Relaxed surfaces of NaPbIO6 (P312)

Miller indices refer to the conventional cell with roughly a = 5.4 Å, c = 5.0 Å. A slab's termination, or an adsorbate's site, needn't be the most stable one. Unless it was free, the lattice is the bulk crystal's, which may come from another functional.

A (0001) slab (6 I, 6 Na, 36 O and 6 Pb atoms), relaxed in r2SCAN+rVV10:
54
Lattice="5.3669 0 0 0 9.2957 0 0 0 29.6126" pbc="T T F"
Na 0.027 9.258 7.75
O 1.817 2.762 8.641
O 2.047 0.125 8.702
O 4.222 1.627 8.686
O 4.674 4.864 8.731
O 1.511 6.362 8.741
O 4.497 7.503 8.785
I 2.678 1.551 9.787
Pb 0.01 3.13 9.76
I 0.005 6.198 9.849
Pb 2.675 7.721 9.923
O 3.405 0.205 10.908
O 1.122 1.604 10.863
O 3.506 2.867 10.85
O 0.745 4.821 10.916
O 3.839 6.242 10.966
O 0.804 7.512 10.974
Na 5.363 0.034 12.327
Na 2.689 4.616 12.313
O 1.974 0.174 13.707
O 4.216 1.63 13.704
O 1.837 2.844 13.703
O 4.653 4.834 13.722
O 1.553 6.257 13.724
O 4.551 7.51 13.726
I 2.676 1.551 14.8
Pb 5.36 3.1 14.807
I 0.008 6.199 14.813
Pb 2.691 7.748 14.805
O 3.398 0.186 15.891
O 1.13 1.609 15.889
O 3.499 2.862 15.887
O 0.71 4.822 15.906
O 3.834 6.278 15.908
O 0.847 7.492 15.91
Na 2.687 4.682 17.286
Na 5.361 9.264 17.299
O 4.211 1.594 18.647
O 1.88 2.864 18.638
O 1.939 0.173 18.696
O 4.646 4.853 18.704
O 1.562 6.252 18.75
O 4.545 7.515 18.762
Pb 0.008 3.073 19.69
I 2.678 1.55 19.764
I 0.005 6.199 19.826
Pb 2.674 7.777 19.853
O 3.553 2.856 20.827
O 3.376 0.216 20.881
O 1.172 1.714 20.871
O 0.637 4.773 20.911
O 3.829 6.274 20.927
O 0.866 7.41 20.971
Na 2.657 4.61 21.862

A (0001) slab (10 I, 10 Na, 60 O and 10 Pb atoms), relaxed in r2SCAN+rVV10 with the first 32 atoms held:
90
Lattice="5.3669 0 0 0 9.2957 0 0 0 39.4743" pbc="T T F"
O 3.383 0.177 15.88
O 1.145 1.629 15.88
O 3.522 2.841 15.88
O 0.7 4.825 15.88
O 3.829 6.277 15.88
O 0.838 7.489 15.88
Na 0 0 17.272
Na 2.683 4.648 17.272
O 1.984 0.177 18.663
O 4.222 1.629 18.663
O 1.845 2.841 18.663
O 4.667 4.825 18.663
O 1.538 6.277 18.663
O 4.529 7.489 18.663
I 2.683 1.549 19.737
Pb 0 3.099 19.737
I 0 6.197 19.737
Pb 2.683 7.746 19.737
O 3.383 0.177 20.811
O 1.145 1.629 20.811
O 3.522 2.841 20.811
O 0.7 4.825 20.811
O 3.829 6.277 20.811
O 0.838 7.489 20.811
Na 0 0 22.203
Na 2.683 4.648 22.203
O 1.984 0.177 23.594
O 4.222 1.629 23.594
O 1.845 2.841 23.594
O 4.667 4.825 23.594
O 1.538 6.277 23.594
O 4.529 7.489 23.594
Na 0.027 9.257 7.724
O 1.818 2.761 8.619
O 2.046 0.125 8.678
O 4.222 1.624 8.664
O 4.675 4.861 8.705
O 1.511 6.361 8.713
O 4.496 7.502 8.757
Pb 0.009 3.128 9.737
I 2.678 1.549 9.765
I 0.005 6.197 9.82
Pb 2.675 7.72 9.896
O 1.122 1.603 10.842
O 3.506 2.866 10.828
O 3.404 0.203 10.886
O 0.744 4.821 10.889
O 3.838 6.24 10.937
O 0.802 7.512 10.946
Na 5.364 0.029 12.304
Na 2.688 4.619 12.288
O 1.969 0.179 13.692
O 4.226 1.618 13.692
O 1.855 2.85 13.69
O 4.649 4.828 13.694
O 1.545 6.257 13.694
O 4.54 7.507 13.696
I 2.684 1.549 14.786
Pb 0.001 3.1 14.781
I 0 6.198 14.784
Pb 2.683 7.744 14.781
I 2.684 1.55 24.69
Pb 0.001 3.097 24.693
I 0 6.197 24.688
Pb 2.683 7.748 24.693
O 3.402 0.18 25.781
O 1.138 1.609 25.78
O 3.51 2.859 25.778
O 0.714 4.827 25.782
O 3.824 6.266 25.782
O 0.829 7.498 25.784
Na 2.686 4.677 27.171
Na 5.363 9.267 27.186
O 4.213 1.592 28.537
O 1.881 2.864 28.528
O 1.939 0.173 28.585
O 4.647 4.851 28.588
O 1.561 6.251 28.633
O 4.544 7.514 28.646
Pb 0.009 3.072 29.578
I 2.679 1.549 29.654
I 0.006 6.197 29.709
Pb 2.674 7.775 29.737
O 3.554 2.854 30.717
O 3.375 0.213 30.77
O 1.173 1.713 30.761
O 0.638 4.772 30.796
O 3.829 6.272 30.81
O 0.865 7.409 30.855
Na 2.657 4.609 31.75
